Relaxed crystal structures

Pd2S (P-3m1), relaxed in r2SCAN:
{"group": "P-3m1", "cell": {"a": 3.708, "c": 3.962}, "sites": [["Pd", "2d", "1/3", "2/3", 0.3033], ["S", "1a", 0, 0, 0]]}

Pd16S7 (I-43m), relaxed in PBEsol:
{"group": "I-43m", "cell": {"a": 8.889}, "sites": [["Pd", "24g", 0.3307, 0.3307, 0.9165], ["Pd", "8c", 0.1149, 0.1149, 0.1149], ["S", "8c", 0.845, 0.845, 0.845], ["S", "6b", 0, 0.5, 0.5]]}

Pd15S2 (R-3), relaxed in r2SCAN:
{"group": "R-3", "cell": {"a": 7.274, "c": 16.849}, "sites": [["Pd", "3a", 0, 0, 0], ["Pd", "6c", 0, 0, 0.4208], ["Pd", "18f", 0.2002, 0.2667, 0.1324], ["Pd", "18f", 0.402, 0.0992, 0.0354], ["S", "6c", 0, 0, 0.2188]]}

Pd5S (I4/m), relaxed in r2SCAN:
{"group": "I4/m", "cell": {"a": 6.483, "c": 4.483}, "sites": [["Pd", "8h", 0.3239, 0.1141, 0], ["Pd", "2b", 0, 0, 0.5], ["S", "2a", 0, 0, 0]]}

Pd4S (I4/mmm), relaxed in r2SCAN:
{"group": "I4/mmm", "cell": {"a": 4.591, "c": 7.551}, "sites": [["Pd", "4c", 0, 0.5, 0], ["Pd", "4e", 0, 0, 0.2961], ["S", "2a", 0, 0, 0]]}

Pd4S (C2/m), relaxed in r2SCAN:
{"group": "I2/m", "cell": {"a": 4.654, "b": 4.625, "c": 7.445, "beta": 97.41}, "sites": [["Pd", "2b", 0, 0.5, 0], ["Pd", "2d", 0.5, 0, 0], ["Pd", "4i", -0.0403, 0, 0.2996], ["S", "2a", 0, 0, 0]]}
